Relaxed structures from a DFT study of Mg on In's site at the I1 stacking fault on (0001) in InN (P63mc)

They can include metastable forms and reference structures, such as a clean host or a free molecule. Learned potentials proposed many of the starting structures, and made any amorphous part.

A guest at one site (In107MgN108, charge -1), relaxed in r2SCAN:
216
Lattice="10.6427 -6.1446 0 0 12.2892 0 -1.7738 1.0241 25.7689" pbc="T T T"
N 5.321 -3.073 2.159
N 8.868 -3.072 2.156
N 3.547 -0.001 2.156
N 7.094 0 2.159
N 1.773 3.072 2.153
N 5.322 3.072 2.156
N 8.868 3.072 2.159
N -0.001 6.144 2.156
N 3.548 6.144 2.156
N 7.095 6.144 2.159
N 1.773 9.216 2.159
N 0 12.288 2.156
In 7.095 -4.096 2.859
In 1.773 -1.024 2.858
In 5.32 -1.024 2.859
In 8.869 -1.025 2.858
In 0 2.048 2.854
In 3.547 2.048 2.854
In 7.094 2.048 2.859
In 1.773 5.12 2.854
In 5.321 5.12 2.858
In 8.869 5.12 2.859
In -0.001 8.192 2.859
In 3.547 8.192 2.859
N 7.096 -4.096 5.024
N 1.773 -1.023 5.024
N 5.32 -1.024 5.024
N 8.87 -1.025 5.024
N 0 2.048 5.016
N 3.547 2.048 5.016
N 7.094 2.048 5.024
N 1.773 5.12 5.016
N 5.32 5.119 5.024
N 8.87 5.121 5.024
N 0 8.191 5.024
N 3.547 8.191 5.024
In 5.321 -3.073 5.726
In 8.873 -3.074 5.729
In 0 0.005 5.729
In 3.546 0.005 5.729
In 7.095 -0.001 5.725
In 1.773 3.072 5.724
In 5.316 3.07 5.729
In 8.869 3.072 5.726
In 0.003 6.141 5.729
In 3.543 6.141 5.729
In 7.094 6.144 5.725
In 1.773 9.217 5.725
N 5.321 -3.073 7.891
N 8.875 -3.074 7.889
N 0.001 0.006 7.889
N 3.545 0.006 7.89
N 7.094 0 7.89
N 1.773 3.072 7.873
N 5.315 3.07 7.89
N 8.869 3.072 7.891
N 0.004 6.139 7.889
N 3.543 6.139 7.89
N 7.096 6.145 7.89
N 1.773 9.215 7.89
In 7.101 -4.094 8.59
In 1.773 -1.022 8.589
In 5.316 -1.021 8.59
In 8.87 -1.025 8.589
In 0.013 2.056 8.627
In 3.533 2.056 8.627
In 7.089 2.051 8.59
In 1.773 5.104 8.627
In 5.319 5.119 8.589
In 8.874 5.124 8.59
In 0 8.186 8.59
In 3.547 8.186 8.59
N 7.101 -4.091 10.755
N 5.313 -1.022 10.755
N 8.866 -1.023 10.753
N 0.045 2.074 10.77
N 3.502 2.074 10.771
N 7.089 2.053 10.755
N 1.774 5.067 10.77
N 5.324 5.122 10.753
N 8.876 5.123 10.755
N -0.002 8.184 10.755
N 3.549 8.184 10.755
N 1.774 11.262 10.753
In 5.321 -3.073 11.443
In 8.908 -3.083 11.436
In 0.01 0.039 11.436
In 3.537 0.039 11.436
In 7.094 0 11.441
Mg 1.773 3.072 11.444
In 5.282 3.061 11.436
In 8.869 3.072 11.443
In 0.028 6.116 11.436
In 3.518 6.116 11.436
In 7.096 6.145 11.441
In 1.773 9.216 11.441
N 5.321 -3.073 13.622
N 8.868 -3.071 13.62
N 0.001 -0.001 13.62
N 3.546 -0.001 13.62
N 7.093 0 13.62
N 1.773 3.072 13.563
N 5.321 3.073 13.62
N 8.868 3.072 13.622
N -0.002 6.143 13.62
N 3.548 6.143 13.62
N 7.096 6.145 13.62
N 1.773 9.215 13.62
In 8.872 -5.119 14.306
In 3.546 -2.044 14.306
In 7.099 -2.05 14.306
In 5.317 1.026 14.306
In 8.872 1.02 14.306
In 1.773 1.057 14.284
In 0.029 4.079 14.284
In 3.518 4.079 14.283
In 7.09 4.095 14.306
In 1.773 7.164 14.306
In 5.317 7.164 14.306
In 0.001 10.245 14.306
N 8.868 -5.121 16.483
N 7.094 -2.048 16.483
N 1.773 1.024 16.473
N 5.321 1.023 16.483
N 8.868 1.024 16.483
N 0 4.096 16.474
N 3.547 4.096 16.473
N 7.095 4.096 16.483
N 1.773 7.168 16.483
N 5.321 7.168 16.483
N -0.001 10.24 16.483
N 3.547 10.24 16.483
In 5.321 -3.073 17.166
In 8.872 -3.07 17.161
In 0.003 0.001 17.161
In 3.543 0.001 17.161
In 7.094 0 17.166
In 1.773 3.072 17.157
In 5.317 3.074 17.161
In 8.868 3.072 17.166
In -0.001 6.139 17.161
In 3.547 6.139 17.161
In 7.095 6.144 17.166
In 1.773 9.215 17.166
N 5.321 -3.073 19.341
N 8.869 -3.073 19.338
N 0 -0.001 19.338
N 3.547 -0.001 19.338
N 7.095 -0.001 19.341
N 1.773 3.072 19.337
N 5.321 3.072 19.338
N 8.868 3.072 19.341
N -0.001 6.144 19.338
N 3.547 6.144 19.338
N 7.095 6.144 19.341
N 1.773 9.216 19.341
In 8.869 -5.121 20.026
In 3.547 -2.048 20.027
In 7.095 -2.049 20.027
In 1.773 1.024 20.025
In 5.32 1.024 20.026
In 8.869 1.023 20.027
In 0 4.095 20.025
In 3.546 4.095 20.025
In 7.094 4.095 20.027
In 1.773 7.167 20.026
In 5.32 7.168 20.027
In -0.001 10.241 20.027
N 8.868 -5.121 22.2
N 3.547 -2.049 22.201
N 7.094 -2.049 22.201
N 1.773 1.023 22.2
N 5.32 1.024 22.2
N 8.868 1.024 22.201
N -0.001 4.096 22.2
N 3.547 4.096 22.2
N 7.094 4.096 22.201
N 1.773 7.168 22.2
N 5.321 7.168 22.2
N -0.001 10.24 22.201
In 5.321 -3.073 22.892
In 8.868 -3.073 22.891
In 0 0 22.891
In 3.547 0 22.892
In 7.094 0 22.891
In 1.774 3.072 22.891
In 5.321 3.072 22.892
In 8.868 3.072 22.892
In 0 6.144 22.891
In 3.547 6.144 22.891
In 7.095 6.144 22.892
In 1.773 9.216 22.892
N 8.868 -3.073 25.062
N 0 -0.001 25.062
N 3.548 -0.001 25.063
N 7.094 0 25.062
N 1.774 3.072 25.062
N 5.321 3.072 25.063
N 8.868 3.072 25.063
N 0 6.145 25.062
N 3.547 6.144 25.062
N 7.094 6.144 25.063
N 1.773 9.217 25.063
N 5.32 9.216 25.063
In 3.547 -2.049 25.759
In 7.094 -2.048 25.757
In 1.773 1.023 25.758
In 5.321 1.024 25.76
In 8.868 1.024 25.757
In 0 4.096 25.756
In 3.547 4.096 25.758
In 7.095 4.096 25.759
In 1.774 7.168 25.758
In 5.321 7.168 25.759
In 8.868 7.168 25.758
In 0 10.24 25.759

A guest at one site (In107MgN108, charge -1), relaxed in r2SCAN:
216
Lattice="10.6427 -6.1446 0 0 12.2892 0 -1.7738 1.0241 25.7689" pbc="T T T"
N 5.321 -3.073 2.155
N 8.869 -3.072 2.155
N 0 0 2.154
N 3.548 0 2.153
N 7.095 0 2.155
N 1.774 3.072 2.154
N 5.322 3.072 2.155
N 8.869 3.072 2.155
N 0 6.144 2.155
N 3.548 6.144 2.155
N 7.095 6.145 2.155
N 1.774 9.216 2.155
In 1.774 -1.024 2.849
In 0 2.048 2.849
In 3.548 2.048 2.849
In 7.095 -4.096 2.851
In 5.321 -1.024 2.85
In 8.869 -1.024 2.851
In 7.095 2.048 2.851
In 1.774 5.12 2.85
In 5.322 5.12 2.851
In 8.869 5.12 2.85
In 0 8.193 2.851
In 3.548 8.193 2.851
N 7.095 -4.096 5.02
N 1.774 -1.024 5.017
N 5.321 -1.024 5.018
N 8.869 -1.024 5.02
N 0 2.048 5.017
N 3.548 2.048 5.017
N 7.096 2.048 5.02
N 1.774 5.12 5.018
N 5.322 5.12 5.02
N 8.869 5.12 5.018
N 0 8.192 5.02
N 3.548 8.192 5.02
In 5.321 -3.072 5.72
In 8.87 -3.073 5.719
In 0.001 0 5.717
In 3.547 0 5.718
In 7.094 0 5.72
In 1.774 3.071 5.717
In 5.321 3.072 5.719
In 8.869 3.073 5.72
In 0.001 6.144 5.719
In 3.547 6.144 5.72
In 7.096 6.144 5.719
In 1.774 9.218 5.719
N 5.32 -3.07 7.885
N 8.87 -3.073 7.884
N 0.002 0.001 7.88
N 3.546 0.001 7.88
N 7.093 0 7.885
N 1.774 3.07 7.88
N 5.32 3.071 7.885
N 8.87 3.074 7.885
N 0.001 6.142 7.885
N 3.547 6.142 7.885
N 7.098 6.144 7.885
N 1.774 9.218 7.884
In 7.095 -4.095 8.586
In 1.774 -1.021 8.592
In 5.316 -1.021 8.592
In 8.868 -1.024 8.586
In 0.003 2.047 8.592
In 3.545 2.047 8.592
In 7.096 2.049 8.586
In 1.774 5.114 8.592
In 5.323 5.12 8.586
In 8.875 5.124 8.592
In 0.001 8.192 8.586
In 3.547 8.192 8.586
N 7.092 -4.094 10.749
N 1.774 -1.024 10.749
N 8.866 -1.023 10.75
N 0.001 2.048 10.749
N 3.548 2.048 10.749
N 7.098 2.05 10.75
N 5.325 5.122 10.75
N 0.001 8.189 10.75
N 3.547 8.189 10.75
N 5.312 -1.019 10.754
N 1.774 5.109 10.754
N 8.879 5.126 10.754
In 5.317 -3.068 11.454
In 8.871 -3.074 11.452
In 0.013 0.007 11.496
In 3.535 0.007 11.496
In 7.089 0.001 11.454
In 1.774 3.057 11.496
In 5.319 3.071 11.452
In 8.873 3.077 11.454
In 0.002 6.139 11.454
In 3.546 6.139 11.454
In 7.101 6.146 11.454
In 1.774 9.219 11.452
N 8.866 -3.071 13.622
N 0.048 0.027 13.646
N 3.5 0.027 13.646
N 7.089 0.005 13.625
N 1.774 3.017 13.646
N 5.325 3.074 13.622
N 8.877 3.075 13.625
N -0.002 6.136 13.625
N 3.549 6.136 13.625
N 7.101 6.15 13.625
N 1.774 9.213 13.622
N 5.313 9.219 13.625
In 8.908 -5.13 14.308
In 3.536 -2.01 14.308
In 7.094 -2.048 14.314
Mg 1.774 1.024 14.328
In 5.282 1.014 14.308
In 8.869 1.024 14.316
In 0.028 4.067 14.308
In 3.52 4.067 14.308
In 7.096 4.097 14.314
In 1.774 7.167 14.314
In 5.321 7.168 14.316
In 0.011 10.279 14.308
N 1.774 1.024 16.435
N 8.868 -5.121 16.486
N 3.548 -2.049 16.486
N 7.094 -2.048 16.486
N 5.322 1.024 16.486
N 8.869 1.024 16.488
N 0 4.096 16.486
N 3.548 4.096 16.486
N 7.096 4.096 16.486
N 1.774 7.167 16.486
N 5.321 7.168 16.488
N 0 10.24 16.486
In 0.029 0.016 17.143
In 3.519 0.016 17.143
In 1.774 3.039 17.143
In 5.317 -3.069 17.167
In 8.871 -3.074 17.164
In 7.09 0.002 17.167
In 5.319 3.071 17.164
In 8.873 3.075 17.167
In 0.001 6.139 17.167
In 3.547 6.139 17.167
In 7.1 6.146 17.167
In 1.774 9.219 17.164
N 5.322 -3.073 19.343
N 8.869 -3.072 19.342
N 0 0 19.334
N 3.548 0 19.334
N 7.096 -0.001 19.343
N 1.774 3.072 19.334
N 5.322 3.072 19.342
N 8.868 3.072 19.343
N 0 6.145 19.343
N 3.548 6.145 19.343
N 7.095 6.144 19.343
N 1.774 9.216 19.342
In 8.873 -5.123 20.021
In 3.547 -2.044 20.021
In 7.096 -2.049 20.026
In 1.774 1.024 20.016
In 5.317 1.022 20.021
In 8.869 1.024 20.026
In 0.004 4.094 20.021
In 3.544 4.094 20.021
In 7.094 4.096 20.026
In 1.774 7.169 20.026
In 5.321 7.168 20.026
In 0 10.245 20.021
N 8.869 -5.121 22.199
N 3.548 -2.048 22.199
N 7.095 -2.048 22.202
N 1.774 1.024 22.197
N 5.321 1.024 22.199
N 8.869 1.024 22.202
N 0 4.096 22.199
N 3.547 4.096 22.199
N 7.095 4.096 22.202
N 1.774 7.168 22.202
N 5.321 7.168 22.202
N 0 10.241 22.199
In 5.32 -3.072 22.888
In 8.87 -3.073 22.886
In 0.001 0 22.885
In 3.547 0 22.885
In 7.094 0 22.888
In 1.774 3.071 22.885
In 5.321 3.072 22.887
In 8.87 3.073 22.888
In 0 6.143 22.888
In 3.548 6.143 22.888
In 7.096 6.145 22.888
In 1.774 9.217 22.887
N 5.321 -3.072 25.062
N 8.869 -3.072 25.061
N 0 0 25.06
N 3.548 0 25.06
N 7.095 0 25.062
N 1.774 3.072 25.06
N 5.321 3.072 25.061
N 8.869 3.072 25.062
N 0 6.144 25.062
N 3.548 6.144 25.062
N 7.095 6.144 25.062
N 1.774 9.217 25.061
In 3.547 -2.048 25.753
In 7.095 -2.048 25.752
In -1.773 1.024 25.752
In 1.774 1.024 25.751
In 5.321 1.024 25.753
In 8.869 1.024 25.753
In 0 4.096 25.752
In 3.548 4.096 25.752
In 7.095 4.096 25.753
In 1.774 7.169 25.753
In 5.321 7.169 25.753
In 0 10.241 25.752

A guest at one site (In107MgN108, charge -1), relaxed in r2SCAN:
216
Lattice="10.6427 -6.1446 0 0 12.2892 0 -1.7738 1.0241 25.7689" pbc="T T T"
N 5.322 -3.071 2.162
N 8.87 -3.073 2.162
N 0.001 0.001 2.162
N 3.548 0.001 2.154
N 7.094 0.001 2.162
N 1.774 3.072 2.154
N 5.321 3.072 2.154
N 8.868 3.072 2.162
N 0.001 6.144 2.162
N 3.548 6.143 2.162
N 7.094 6.144 2.162
N 1.774 9.218 2.162
In 7.095 -4.096 2.864
In 1.778 -1.021 2.867
In 5.318 -1.021 2.867
In 8.869 -1.024 2.863
In 3.548 2.048 2.863
In 0.005 2.05 2.867
In 7.091 2.05 2.867
In 1.775 5.115 2.867
In 5.321 5.116 2.867
In 8.87 5.121 2.863
In 0 8.193 2.864
In 3.548 8.192 2.863
N 7.096 -4.096 5.029
N 1.78 -1.019 5.028
N 5.317 -1.019 5.028
N 8.871 -1.024 5.027
N 3.549 2.049 5.013
N 0.008 2.051 5.028
N 7.09 2.051 5.028
N 1.776 5.114 5.028
N 5.321 5.114 5.028
N 8.869 5.12 5.027
N 0.001 8.193 5.029
N 3.549 8.195 5.027
In 5.322 -3.066 5.728
In 8.876 -3.075 5.728
In 0.002 0.001 5.726
In 7.095 0.001 5.726
In 8.864 3.07 5.728
In 0.006 6.142 5.728
In 3.549 6.143 5.726
In 7.091 6.142 5.728
In 1.775 9.224 5.728
In 3.549 0.017 5.766
In 1.789 3.065 5.766
In 5.308 3.065 5.766
N 5.324 -3.064 7.893
N 8.876 -3.077 7.893
N 7.1 -0.001 7.89
N 3.549 0.053 7.911
N 1.82 3.047 7.911
N 5.278 3.047 7.91
N 8.865 3.067 7.893
N 0.009 6.143 7.893
N 3.549 6.149 7.89
N 7.089 6.143 7.893
N 1.773 9.225 7.893
N -0.002 12.288 7.89
In 7.097 -4.096 8.578
In 1.802 -0.995 8.57
In 5.296 -0.995 8.57
In 8.871 -1.024 8.576
Mg 3.549 2.049 8.58
In 0.039 2.058 8.57
In 7.059 2.058 8.57
In 1.786 5.084 8.57
In 5.312 5.084 8.57
In 8.869 5.121 8.576
In 0.001 8.193 8.578
In 3.549 8.195 8.576
N 1.775 -1.024 10.747
N 5.323 -1.024 10.747
N 8.871 -1.024 10.748
N 0.001 2.049 10.747
N 3.549 2.049 10.69
N 7.097 2.049 10.747
N 1.775 5.121 10.747
N 5.323 5.121 10.747
N 8.869 5.12 10.748
N 3.549 8.194 10.748
N 7.096 -4.096 10.75
N 0.001 8.193 10.75
In 5.322 -3.066 11.432
In 8.875 -3.074 11.432
In 0.003 0.001 11.429
In 3.548 0.035 11.405
In 7.094 0.002 11.429
In 1.805 3.055 11.406
In 5.292 3.055 11.405
In 8.865 3.07 11.432
In 0.006 6.141 11.432
In 3.549 6.142 11.429
In 7.091 6.141 11.432
In 1.775 9.223 11.432
N 5.322 -3.073 13.615
N 8.869 -3.072 13.615
N 0 0 13.614
N 3.548 -0.001 13.604
N 7.095 0 13.614
N 1.774 3.072 13.604
N 5.322 3.072 13.604
N 8.869 3.072 13.615
N 0 6.145 13.615
N 3.548 6.144 13.614
N 7.096 6.145 13.615
N 1.774 9.216 13.615
In 8.869 -5.121 14.304
In 3.548 -2.043 14.299
In 7.095 -2.048 14.304
In 1.777 1.026 14.297
In 5.318 1.026 14.297
In 8.868 1.023 14.304
In 0.005 4.093 14.299
In 3.548 4.092 14.297
In 7.09 4.093 14.299
In 1.774 7.168 14.304
In 5.321 7.168 14.304
In 0 10.241 14.304
N 3.547 -2.049 16.476
N 7.094 -2.049 16.479
N 1.773 1.023 16.475
N 5.32 1.023 16.475
N 8.868 1.023 16.479
N -0.001 4.095 16.477
N 3.547 4.095 16.475
N 7.094 4.095 16.476
N 1.773 7.168 16.479
N 5.32 7.168 16.479
N 8.868 7.168 16.479
N -0.001 10.24 16.479
In 8.869 -3.073 17.165
In 0 0 17.165
In 3.547 0 17.163
In 7.093 0 17.165
In 1.773 3.071 17.163
In 5.32 3.071 17.163
In 8.867 3.072 17.165
In -0.001 6.143 17.165
In 3.547 6.142 17.165
In 7.094 6.143 17.165
In 1.774 9.217 17.165
In 5.32 9.216 17.165
N 8.868 -3.073 19.339
N 3.547 -0.001 19.337
N 7.094 -0.001 19.338
N 1.773 3.071 19.337
N 5.32 3.071 19.337
N 8.868 3.072 19.339
N -0.001 6.144 19.339
N 3.547 6.144 19.338
N 7.094 6.143 19.338
N 1.773 9.216 19.338
N 5.32 9.216 19.339
N -0.001 12.288 19.338
In 7.094 -2.049 20.03
In 1.773 1.023 20.029
In 5.32 1.023 20.029
In 8.867 1.023 20.03
In -0.001 4.095 20.029
In 3.547 4.095 20.029
In 7.094 4.095 20.03
In 1.773 7.168 20.029
In 5.32 7.168 20.03
In 8.868 7.168 20.029
In -0.001 10.24 20.03
In 3.546 10.24 20.03
N 7.094 -2.049 22.201
N 1.773 1.023 22.2
N 5.321 1.023 22.2
N 8.867 1.024 22.201
N -0.002 4.096 22.2
N 3.547 4.096 22.2
N 7.094 4.096 22.201
N 1.773 7.168 22.2
N 5.321 7.168 22.201
N 8.867 7.168 22.2
N -0.001 10.24 22.201
N 3.546 10.24 22.201
In 5.32 -3.073 22.897
In 8.868 -3.073 22.895
In 3.547 -0.001 22.896
In 7.094 -0.001 22.897
In 1.773 3.072 22.894
In 5.321 3.071 22.896
In 8.868 3.072 22.897
In -0.001 6.144 22.895
In 3.547 6.144 22.895
In 7.094 6.144 22.897
In 1.773 9.216 22.897
In -0.001 12.288 22.895
N 5.321 -3.072 25.066
N 8.868 -3.073 25.063
N -0.001 0 25.063
N 3.548 0 25.063
N 7.095 0 25.066
N 1.773 3.072 25.06
N 5.322 3.071 25.063
N 8.869 3.072 25.066
N 0 6.145 25.063
N 3.547 6.145 25.063
N 7.095 6.144 25.066
N 1.773 9.217 25.066
In 3.547 -2.048 25.766
In 7.095 -2.049 25.765
In -1.774 1.024 25.765
In 1.773 1.024 25.761
In 5.321 1.024 25.766
In 0 4.096 25.761
In 3.547 4.096 25.761
In 7.094 4.096 25.766
In -1.773 7.168 25.765
In 1.773 7.168 25.765
In 5.32 7.168 25.765
In -0.001 10.242 25.765

A guest at one site (In107MgN108, charge -1), relaxed in r2SCAN:
216
Lattice="10.6427 -6.1446 0 0 12.2892 0 -1.7738 1.0241 25.7689" pbc="T T T"
N 5.322 -3.072 2.155
N 8.869 -3.073 2.155
N 0 -0.001 2.154
N 3.548 -0.001 2.153
N 7.095 0 2.154
N 1.774 3.072 2.153
N 5.322 3.072 2.153
N 8.869 3.072 2.155
N 0 6.144 2.155
N 3.548 6.144 2.154
N 7.095 6.144 2.154
N 1.774 9.217 2.154
In 7.095 -4.097 2.846
In 1.774 -1.024 2.845
In 5.322 -1.024 2.846
In 8.869 -1.024 2.845
In 0.001 2.048 2.845
In 3.548 2.048 2.845
In 7.095 2.048 2.846
In 1.774 5.12 2.845
In 5.322 5.12 2.845
In 8.869 5.12 2.846
In 0 8.193 2.846
In 3.548 8.192 2.846
N 7.095 -4.097 5.017
N 1.774 -1.025 5.017
N 5.322 -1.025 5.017
N 8.869 -1.024 5.016
N 0 2.048 5.016
N 3.548 2.048 5.016
N 7.096 2.048 5.017
N 1.774 5.12 5.016
N 5.322 5.12 5.017
N 8.869 5.12 5.017
N 0 8.193 5.017
N 3.548 8.193 5.017
In 5.322 -3.073 5.714
In 8.869 -3.073 5.712
In 0 -0.001 5.712
In 3.548 -0.001 5.712
In 7.095 0 5.714
In 1.774 3.072 5.711
In 5.322 3.072 5.712
In 8.869 3.072 5.714
In 0 6.144 5.712
In 3.548 6.144 5.712
In 7.096 6.144 5.713
In 1.774 9.216 5.713
N 5.322 -3.073 7.882
N 8.869 -3.072 7.88
N 0 -0.001 7.88
N 3.548 -0.001 7.88
N 7.095 0 7.882
N 1.774 3.072 7.878
N 5.322 3.072 7.88
N 8.869 3.072 7.882
N 0 6.144 7.88
N 3.548 6.144 7.88
N 7.096 6.145 7.882
N 1.774 9.216 7.882
In 7.096 -4.096 8.582
In 1.774 -1.024 8.581
In 5.321 -1.024 8.582
In 8.869 -1.024 8.581
In 0 2.048 8.579
In 3.548 2.048 8.579
In 7.095 2.049 8.582
In 1.774 5.12 8.579
In 5.322 5.12 8.581
In 8.87 5.121 8.582
In 0 8.192 8.582
In 3.548 8.192 8.582
N 7.097 -4.095 10.748
N 1.774 -1.025 10.746
N 5.32 -1.024 10.748
N 8.869 -1.024 10.746
N 0 2.048 10.742
N 3.548 2.048 10.742
N 7.094 2.049 10.748
N 1.774 5.12 10.742
N 5.322 5.121 10.746
N 8.871 5.121 10.748
N 0 8.19 10.748
N 3.548 8.19 10.748
In 5.322 -3.073 11.452
In 8.874 -3.071 11.455
In 0.004 0.003 11.455
In 3.545 0.003 11.455
In 7.095 0 11.451
In 1.774 3.072 11.452
In 5.317 3.073 11.455
In 8.869 3.072 11.452
In 0.002 6.14 11.455
In 3.547 6.14 11.455
In 7.096 6.145 11.451
In 1.774 9.216 11.451
N 5.322 -3.073 13.623
N 8.876 -3.071 13.622
N 0.005 0.005 13.622
N 3.543 0.005 13.622
N 7.097 -0.001 13.621
N 1.774 3.072 13.607
N 5.315 3.073 13.622
N 8.869 3.072 13.623
N 0.002 6.138 13.622
N 3.546 6.138 13.622
N 7.094 6.143 13.621
N 1.774 9.219 13.621
In 8.87 -5.12 14.326
In 7.101 -2.052 14.328
In 3.547 -2.042 14.328
In 5.32 1.024 14.326
In 8.875 1.02 14.328
In 7.09 4.093 14.328
In 1.774 7.167 14.326
In 5.316 7.165 14.328
In 0 10.247 14.328
In 1.774 1.04 14.366
In 0.014 4.088 14.366
In 3.534 4.088 14.366
N 7.101 -2.054 16.493
N 3.55 -2.041 16.493
N 5.325 1.022 16.49
N 8.877 1.022 16.493
N 1.774 1.076 16.51
N 0.045 4.07 16.511
N 3.503 4.07 16.51
N 7.09 4.09 16.493
N 1.774 7.172 16.49
N 5.314 7.166 16.493
N 8.866 7.166 16.49
N -0.002 10.248 16.493
In 5.322 -3.073 17.178
In 8.907 -3.063 17.17
In 0.028 0.028 17.17
In 3.521 0.028 17.17
In 7.097 -0.001 17.176
Mg 1.774 3.072 17.181
In 5.283 3.082 17.17
In 8.869 3.072 17.178
In 0.011 6.107 17.17
In 3.537 6.106 17.17
In 7.094 6.144 17.176
In 1.774 9.218 17.176
N 8.869 -3.072 19.348
N 0 -0.001 19.348
N 3.548 -0.001 19.348
N 7.096 -0.001 19.348
N 1.774 3.072 19.292
N 5.322 3.072 19.348
N 0 6.144 19.348
N 3.548 6.145 19.348
N 7.095 6.144 19.348
N 1.774 9.218 19.348
N 5.322 -3.073 19.351
N 8.869 3.072 19.351
In 8.871 -5.12 20.026
In 7.1 -2.051 20.029
In 3.547 -2.043 20.029
In 5.319 1.025 20.026
In 8.873 1.02 20.029
In 1.774 1.058 20.003
In 0.03 4.079 20.003
In 3.518 4.079 20.003
In 7.09 4.094 20.029
In 1.774 7.166 20.026
In 5.317 7.165 20.029
In 0.001 10.246 20.029
N 8.869 -5.121 22.204
N 3.548 -2.049 22.206
N 7.095 -2.048 22.206
N 1.774 1.024 22.195
N 5.322 1.023 22.204
N 8.869 1.024 22.206
N 0 4.096 22.195
N 3.548 4.096 22.195
N 7.096 4.096 22.206
N 1.774 7.169 22.204
N 5.322 7.169 22.206
N 0 10.24 22.206
In 5.322 -3.073 22.888
In 8.873 -3.071 22.882
In 0.004 0.002 22.882
In 3.544 0.002 22.882
In 7.095 0 22.888
In 1.774 3.072 22.878
In 5.317 3.074 22.882
In 8.869 3.072 22.888
In 0.001 6.139 22.882
In 3.548 6.139 22.882
In 7.096 6.145 22.888
In 1.774 9.215 22.888
N 5.322 -3.073 25.064
N 8.869 -3.073 25.061
N 0.001 0 25.061
N 3.548 0 25.061
N 7.096 0 25.064
N 1.774 3.072 25.059
N 5.322 3.072 25.061
N 8.869 3.072 25.064
N 0 6.144 25.061
N 3.548 6.144 25.061
N 7.096 6.144 25.064
N 1.774 9.217 25.064
In 3.548 -2.047 25.75
In 7.096 -2.049 25.75
In -1.773 1.024 25.748
In 1.774 1.025 25.747
In 5.321 1.024 25.748
In 0.001 4.095 25.747
In 3.547 4.095 25.747
In 7.094 4.095 25.75
In -1.773 7.168 25.75
In 1.774 7.167 25.748
In 5.321 7.168 25.75
In 0 10.242 25.75
